Relaxed structures: Fm-3m HfO2(110) on F-43m CuI(110)

3 cells of HfO2(110) on 2 of CuI(110), with [1-1-2] along [001]; the film is strained by −3.0% and −3.0% in the plane and +2.9% along its normal. The learned potential PET-MAD placed the film on the substrate, for up to three pairs of terminations. DFT then relaxed up to 6 Å on each side of the interface, with the rest of the substrate held and the rest of the film rigid, and the same atoms of each slab alone.

The interface (18 Cu, 33 Hf, 18 I and 66 O atoms), relaxed in r2SCAN+rVV10:
135
Lattice="0 5.9851 0 -8.4643 0 0 0 0 51.84" pbc="T T F"
I -6.365 1.431 6.813
I -2.132 1.431 6.813
Cu -4.25 0.667 8.005
Cu -0.018 0.667 8.005
Cu -6.327 2.717 8.995
Cu -2.095 2.717 8.995
I -8.451 4.346 9.128
I -4.219 4.346 9.128
Cu -8.458 5.941 11.129
Cu -4.226 5.941 11.129
I -6.344 1.448 11.251
I -2.112 1.448 11.251
Cu -6.348 2.993 13.325
Cu -2.116 2.993 13.325
I -4.232 4.489 13.325
I 0 4.489 13.325
Cu -4.232 0 15.441
Cu 0 0 15.441
I -6.348 1.496 15.441
I -2.116 1.496 15.441
Cu -6.348 2.993 17.557
Cu -2.116 2.993 17.557
I -4.232 4.489 17.557
I 0 4.489 17.557
I -6.361 1.417 19.604
I -2.113 1.484 19.666
Cu -4.203 5.942 19.717
Cu -0.039 5.906 19.748
Cu -6.358 3.408 21.157
Cu -2.139 3.044 21.714
I -4.218 4.539 21.875
I -0.032 4.506 21.913
I -6.127 1.759 23.663
I -2.131 1.29 23.827
Cu -8.287 1.224 24.919
Cu -6.247 5.686 24.903
O -6.521 4.264 26.032
O -2.135 4.428 26.494
Hf -5.718 2.435 26.644
O -3.647 2.392 26.598
O -4.957 0.316 26.655
Hf -2.83 0.434 26.71
O -0.693 0.409 26.664
O -7.862 2.436 26.682
Hf -0.027 4.435 26.758
Hf -2.89 3.428 28.173
O -5.084 3.562 28.29
O -2.136 1.452 28.396
Hf -0.002 1.47 28.382
O -7.642 5.37 28.384
O -6.329 1.528 28.464
O -0.772 3.514 28.489
O -3.429 5.436 28.507
Hf -5.545 5.575 28.522
O -0.624 0.55 30.238
O -3.503 2.596 30.199
O -4.888 0.534 30.275
Hf -2.752 0.506 30.31
O -7.733 2.523 30.279
Hf -5.612 2.56 30.301
Hf -0.004 4.482 30.312
O -6.268 4.554 30.327
O -2.058 4.545 30.404
Hf -8.431 1.523 32.123
O -6.301 1.541 32.122
O -2.096 1.504 32.122
O -4.917 3.499 32.122
Hf -2.788 3.518 32.123
O -0.658 3.536 32.122
O -7.739 5.494 32.122
Hf -5.609 5.513 32.123
O -3.479 5.531 32.122
O -4.917 0.507 33.955
Hf -2.788 0.526 33.956
O -0.658 0.543 33.955
O -7.739 2.502 33.955
Hf -5.609 2.521 33.956
O -3.479 2.539 33.955
Hf -8.431 4.516 33.956
O -6.301 4.534 33.955
O -2.096 4.497 33.955
Hf -8.431 1.523 35.789
O -6.301 1.541 35.788
O -2.096 1.504 35.788
O -4.917 3.499 35.788
Hf -2.788 3.518 35.789
O -0.658 3.536 35.788
O -7.739 5.494 35.788
Hf -5.609 5.513 35.789
O -3.479 5.531 35.788
O -4.917 0.507 37.621
Hf -2.788 0.526 37.622
O -0.658 0.543 37.621
O -7.739 2.502 37.621
Hf -5.609 2.521 37.622
O -3.479 2.539 37.621
Hf -8.431 4.516 37.622
O -6.301 4.534 37.621
O -2.096 4.497 37.621
Hf -8.431 1.523 39.455
O -6.301 1.541 39.454
O -2.096 1.504 39.454
O -4.917 3.499 39.454
Hf -2.788 3.518 39.455
O -0.658 3.536 39.454
O -7.739 5.494 39.454
Hf -5.609 5.513 39.455
O -3.479 5.531 39.454
Hf -2.788 0.528 41.222
Hf -5.609 2.523 41.222
Hf -8.431 4.518 41.222
O -4.91 0.515 41.289
O -0.651 0.552 41.291
O -7.732 2.51 41.289
O -3.473 2.547 41.291
O -6.294 4.542 41.291
O -2.089 4.505 41.289
O -6.312 1.523 43.117
O -2.096 1.501 43.114
O -4.918 3.497 43.114
O -0.67 3.518 43.117
O -7.739 5.492 43.114
O -3.491 5.513 43.117
Hf -8.434 1.516 43.281
Hf -2.791 3.511 43.281
Hf -5.612 5.506 43.281
Hf -2.792 0.519 44.741
Hf -5.614 2.514 44.741
Hf -8.435 4.509 44.741
O -4.896 0.533 45.005
O -0.682 0.509 44.997
O -7.717 2.528 45.005
O -3.504 2.504 44.997
O -6.325 4.499 44.997
O -2.075 4.523 45.005

The strained slab of Fm-3m HfO2(110) alone (33 Hf and 66 O atoms), relaxed in r2SCAN+rVV10:
99
Lattice="0 5.9851 0 -8.4643 0 0 0 0 32" pbc="T T F"
O -0.663 0.531 6.769
O -4.877 0.556 6.8
O -3.484 2.526 6.769
O -7.698 2.551 6.8
O -6.306 4.521 6.769
O -2.056 4.546 6.801
Hf -2.75 0.572 7.042
Hf -5.571 2.567 7.042
Hf -8.393 4.562 7.042
Hf -8.398 1.562 8.49
Hf -2.755 3.557 8.492
Hf -5.576 5.552 8.49
O -6.255 1.601 8.674
O -2.038 1.579 8.667
O -4.86 3.574 8.667
O -0.612 3.595 8.674
O -7.681 5.569 8.667
O -3.433 5.591 8.674
O -4.988 0.4 10.489
O -0.729 0.438 10.524
O -7.809 2.395 10.489
O -3.55 2.433 10.523
O -6.372 4.428 10.524
O -2.167 4.39 10.488
Hf -2.806 0.492 10.57
Hf -5.628 2.487 10.57
Hf -8.449 4.482 10.57
Hf -8.442 1.502 12.344
O -6.312 1.52 12.343
O -2.107 1.483 12.343
O -4.928 3.478 12.343
Hf -2.799 3.497 12.344
O -0.669 3.515 12.343
O -7.75 5.473 12.343
Hf -5.62 5.492 12.344
O -3.49 5.51 12.343
O -4.928 0.485 14.176
Hf -2.799 0.504 14.177
O -0.669 0.522 14.176
O -7.75 2.481 14.176
Hf -5.62 2.499 14.177
O -3.49 2.517 14.176
Hf -8.442 4.494 14.177
O -6.312 4.512 14.176
O -2.107 4.476 14.176
Hf -8.442 1.502 16.01
O -6.312 1.52 16.009
O -2.107 1.483 16.009
O -4.928 3.478 16.009
Hf -2.799 3.497 16.01
O -0.669 3.515 16.009
O -7.75 5.473 16.009
Hf -5.62 5.492 16.01
O -3.49 5.51 16.009
O -4.928 0.485 17.842
Hf -2.799 0.504 17.843
O -0.669 0.522 17.842
O -7.75 2.481 17.842
Hf -5.62 2.499 17.843
O -3.49 2.517 17.842
Hf -8.442 4.494 17.843
O -6.312 4.512 17.842
O -2.107 4.476 17.842
Hf -8.442 1.502 19.675
O -6.312 1.52 19.675
O -2.107 1.483 19.675
O -4.928 3.478 19.675
Hf -2.799 3.497 19.675
O -0.669 3.515 19.675
O -7.75 5.473 19.675
Hf -5.62 5.492 19.675
O -3.49 5.51 19.675
Hf -2.799 0.506 21.443
Hf -5.62 2.502 21.443
Hf -8.441 4.497 21.443
O -4.921 0.494 21.51
O -0.662 0.531 21.512
O -7.743 2.489 21.51
O -3.484 2.526 21.512
O -6.305 4.521 21.512
O -2.1 4.484 21.51
O -6.323 1.502 23.338
O -2.107 1.48 23.335
O -4.929 3.475 23.335
O -0.681 3.497 23.338
O -7.75 5.47 23.335
O -3.502 5.492 23.338
Hf -8.444 1.495 23.502
Hf -2.802 3.49 23.502
Hf -5.623 5.485 23.502
Hf -2.804 0.497 24.962
Hf -5.625 2.493 24.962
Hf -8.446 4.488 24.962
O -4.907 0.511 25.226
O -0.693 0.488 25.218
O -7.728 2.507 25.226
O -3.515 2.483 25.218
O -6.336 4.478 25.218
O -2.086 4.502 25.226
